Relaxed crystal structures

PdSeO4 (C2/c), relaxed in r2SCAN+rVV10:
{"group": "C2/c", "cell": {"a": 8.252, "b": 4.99, "c": 8.186, "beta": 93.27}, "sites": [["Pd", "4c", 0.25, 0.25, 0], ["Se", "4e", 0, 0.4379, 0.25], ["O", "8f", 0.0254, 0.2465, 0.0868], ["O", "8f", 0.1656, 0.6247, 0.2777]]}

Pd(SeO3)2 (P21/c), relaxed in r2SCAN+rVV10:
{"group": "P2_1/n", "cell": {"a": 4.641, "b": 8.252, "c": 6.661, "beta": 108.87}, "sites": [["Pd", "2a", 0, 0, 0], ["Se", "4e", 0.6818, 0.1573, 0.3077], ["O", "4e", 0.3382, 0.0651, 0.2615], ["O", "4e", 0.7323, 0.1657, 0.0623], ["O", "4e", 0.5871, 0.361, 0.2833]]}

Pd(SeO3)2 (P21/c), relaxed in r2SCAN+rVV10:
{"group": "P2_1/c", "cell": {"a": 5.159, "b": 6.631, "c": 8.875, "beta": 124.26}, "sites": [["Pd", "2a", 0, 0, 0], ["Se", "4e", 0.3299, 0.1831, 0.813], ["O", "4e", 0.1999, 0.0713, 0.2607], ["O", "4e", 0.278, 0.7408, 0.5752], ["O", "4e", 0.3254, 0.169, 0.0073]]}

Se3O4 (P3121), relaxed in r2SCAN+rVV10:
{"group": "P3_121", "cell": {"a": 9.334, "c": 5.149}, "sites": [["Se", "3a", 0.1, 0, "1/3"], ["Se", "6c", 0.5856, 0.1152, 0.0887], ["O", "3a", 0.6277, 0, "1/3"], ["O", "3b", 0.6106, 0, "5/6"], ["O", "6c", 0.7717, 0.2746, 0.0645]]}

Se8O15 (C2), relaxed in r2SCAN:
{"group": "C2", "cell": {"a": 11.987, "b": 11.95, "c": 5.041, "beta": 90.66}, "sites": [["Se", "4c", 0.0704, 0, 0.7307], ["Se", "4c", 0.0782, 0.4331, 0.2518], ["Se", "4c", 0.2163, 0.7955, 0.2667], ["Se", "4c", 0.2178, 0.6371, 0.7675], ["O", "2a", 0, 0.0743, 0], ["O", "2a", 0, 0.3593, 0], ["O", "2b", 0, 0.3585, 0.5], ["O", "4c", 0.1358, 0.9048, 0.2684], ["O", "4c", 0.1396, 0.5255, 0.7659], ["O", "4c", 0.1437, 0.7154, 0.0148], ["O", "4c", 0.1448, 0.7133, 0.5128], ["O", "4c", 0.1746, 0.0884, 0.6998], ["O", "4c", 0.1896, 0.3553, 0.2524]]}

Se16O31 (C2), relaxed in r2SCAN+rVV10:
{"group": "C2", "cell": {"a": 11.718, "b": 11.739, "c": 10.039, "beta": 90.06}, "sites": [["Se", "4c", 0.0708, -0.0069, 0.1088], ["Se", "4c", 0.0785, 0.0005, 0.6283], ["Se", "4c", 0.079, 0.4258, 0.3751], ["Se", "4c", 0.0793, 0.4293, 0.875], ["Se", "4c", 0.2117, 0.7943, 0.3796], ["Se", "4c", 0.218, 0.7885, 0.8778], ["Se", "4c", 0.2141, 0.6353, 0.1327], ["Se", "4c", 0.2177, 0.63, 0.6245], ["O", "4c", -0.0071, 0.0743, 0.2352], ["O", "2b", 0, 0.0776, 0.5], ["O", "4c", -0.0016, 0.3509, 0.2498], ["O", "2a", 0, 0.3523, 0], ["O", "2b", 0, 0.3487, 0.5], ["O", "4c", 0.1317, 0.9075, 0.3854], ["O", "4c", 0.1368, 0.9013, 0.8709], ["O", "4c", 0.1344, 0.5212, 0.1308], ["O", "4c", 0.1387, 0.5153, 0.6238], ["O", "4c", 0.1342, 0.7167, 0.2544], ["O", "4c", 0.1439, 0.7016, 0.7567], ["O", "4c", 0.1398, 0.7131, 0.0039], ["O", "4c", 0.1385, 0.7115, 0.5053], ["O", "4c", 0.1758, 0.0846, 0.0904], ["O", "4c", 0.1934, 0.0796, 0.6253], ["O", "4c", 0.1929, 0.3457, 0.3729], ["O", "4c", 0.1951, 0.3523, 0.876]]}

Se16O31 (P1), relaxed in r2SCAN+rVV10:
{"group": "P1", "cell": {"a": 16.571, "b": 8.287, "c": 5.04, "alpha": 90.19, "beta": 90.16, "gamma": 89.79}, "sites": [["Se", "1a", 0.0706, 0.2146, 0.02], ["Se", "1a", 0.1411, 0.3562, 0.4801], ["O", "1a", 0.9721, 0.1933, 0.0494], ["O", "1a", 0.1512, 0.553, 0.4511], ["O", "1a", 0.0668, 0.3623, 0.7495], ["Se", "1a", 0.5662, 0.2076, 0.0069], ["Se", "1a", 0.6453, 0.3654, 0.5083], ["O", "1a", 0.4693, 0.1736, 0.0053], ["O", "1a", 0.6628, 0.5591, 0.5086], ["O", "1a", 0.5673, 0.363, 0.2584], ["O", "1a", 0.5679, 0.3639, 0.7586], ["Se", "1a", 0.4309, 0.7943, 0.0027], ["Se", "1a", 0.3515, 0.6377, 0.5011], ["O", "1a", 0.5278, 0.8287, 0.0056], ["O", "1a", 0.333, 0.4447, 0.5018], ["O", "1a", 0.429, 0.6379, 0.2501], ["O", "1a", 0.43, 0.64, 0.7501], ["Se", "1a", 0.9302, 0.794, 0.0058], ["Se", "1a", 0.852, 0.6355, 0.5048], ["O", "1a", 0.0267, 0.831, 0.0027], ["O", "1a", 0.8349, 0.4417, 0.5042], ["O", "1a", 0.9305, 0.6384, 0.2567], ["O", "1a", 0.9292, 0.6374, 0.7568], ["Se", "1a", 0.395, 0.1367, 0.5084], ["Se", "1a", 0.3158, 0.2951, 0.0085], ["O", "1a", 0.4131, 0.9429, 0.5085], ["O", "1a", 0.2192, 0.3305, 0.0121], ["O", "1a", 0.3183, 0.1376, 0.2549], ["O", "1a", 0.3167, 0.1402, 0.7557], ["Se", "1a", 0.8969, 0.1363, 0.5138], ["Se", "1a", 0.8166, 0.2948, 0.0137], ["O", "1a", 0.9139, 0.9421, 0.5113], ["O", "1a", 0.7194, 0.327, 0.0111], ["O", "1a", 0.8188, 0.1402, 0.265], ["O", "1a", 0.8199, 0.137, 0.7667], ["Se", "1a", 0.1009, 0.8647, 0.4862], ["Se", "1a", 0.1803, 0.7049, -0.0144], ["O", "1a", 0.0843, 0.0584, 0.485], ["O", "1a", 0.2774, 0.6701, -0.0126], ["O", "1a", 0.179, 0.8589, 0.2371], ["O", "1a", 0.1796, 0.8596, 0.7346], ["Se", "1a", 0.6018, 0.8657, 0.507], ["Se", "1a", 0.6809, 0.7067, 0.0068], ["O", "1a", 0.5848, 0.0597, 0.5075], ["O", "1a", 0.7779, 0.6711, 0.0071], ["O", "1a", 0.6798, 0.8621, 0.258], ["O", "1a", 0.6796, 0.8624, 0.758]]}

Se4O7 (P21), relaxed in r2SCAN+rVV10:
{"group": "P2_1", "cell": {"a": 8.615, "b": 7.594, "c": 5.079, "beta": 93.11}, "sites": [["Se", "2a", 0.8854, 0.207, 0.0327], ["O", "2a", 0.696, 0.192, 0.0436], ["Se", "2a", 0.0505, 0.3628, 0.533], ["O", "2a", 0.9208, 0.3974, 0.245], ["O", "2a", 0.8827, 0.3377, 0.7399], ["Se", "2a", 0.5506, 0.1604, 0.5116], ["O", "2a", 0.6204, 0.9597, 0.5233], ["Se", "2a", 0.3809, 0.2965, -0.0019], ["O", "2a", 0.1924, 0.3096, -0.0141], ["O", "2a", 0.4064, 0.1264, 0.2467], ["O", "2a", 0.4035, 0.1304, 0.7464]]}

Se10O19 (Pmc21), relaxed in r2SCAN+rVV10:
{"group": "Pmc2_1", "cell": {"a": 5.074, "b": 20.732, "c": 8.192}, "sites": [["Se", "2a", 0, 0.0174, 0], ["Se", "2a", 0, 0.1843, 0.2717], ["Se", "2a", 0, 0.2188, 0.7722], ["Se", "2a", 0, 0.3848, 0.4862], ["Se", "2a", 0, 0.426, 0.9882], ["Se", "2b", 0.5, 0.0464, 0.3433], ["Se", "2b", 0.5, 0.1549, 0.93], ["Se", "2b", 0.5, 0.2474, 0.4297], ["Se", "2b", 0.5, 0.3583, 0.8336], ["Se", "2b", 0.5, 0.459, 0.3386], ["O", "2a", 0, 0.0325, 0.1954], ["O", "2a", 0, 0.169, 0.076], ["O", "2a", 0, 0.2334, 0.5766], ["O", "2a", 0, 0.3702, 0.6824], ["O", "2a", 0, 0.4435, 0.1815], ["O", "2b", 0.5, 0.0773, 0.9614], ["O", "2b", 0.5, 0.1239, 0.3101], ["O", "2b", 0.5, 0.2802, 0.8143], ["O", "2b", 0.5, 0.3245, 0.4656], ["O", "4c", 0.2468, 0.4489, 0.4905], ["O", "4c", 0.2504, 0.0444, 0.5006], ["O", "4c", 0.2502, 0.2459, 0.2714], ["O", "4c", 0.2512, 0.1574, 0.7723], ["O", "4c", 0.2537, 0.3652, 0.9923]]}

Se4O7 (P21), relaxed in r2SCAN:
{"group": "P2_1", "cell": {"a": 8.717, "b": 7.965, "c": 5.103, "beta": 92.64}, "sites": [["Se", "2a", 0.8867, 0.207, 0.0276], ["O", "2a", 0.7002, 0.1907, 0.0384], ["Se", "2a", 0.0498, 0.3577, 0.5287], ["O", "2a", 0.9207, 0.3857, 0.245], ["O", "2a", 0.887, 0.3378, 0.7432], ["Se", "2a", 0.5488, 0.16, 0.5094], ["O", "2a", 0.6073, 0.9652, 0.5173], ["Se", "2a", 0.3838, 0.3013, -0.0022], ["O", "2a", 0.1982, 0.3183, -0.0124], ["O", "2a", 0.4051, 0.1396, 0.2466], ["O", "2a", 0.403, 0.1422, 0.7472]]}

Pd(SeO3)2 (P-3), relaxed in r2SCAN+rVV10:
{"group": "P-3", "cell": {"a": 5.478, "c": 4.472}, "sites": [["Pd", "1a", 0, 0, 0], ["Se", "2d", "1/3", "2/3", 0.027], ["O", "6g", 0.2372, 0.3594, 0.2308]]}
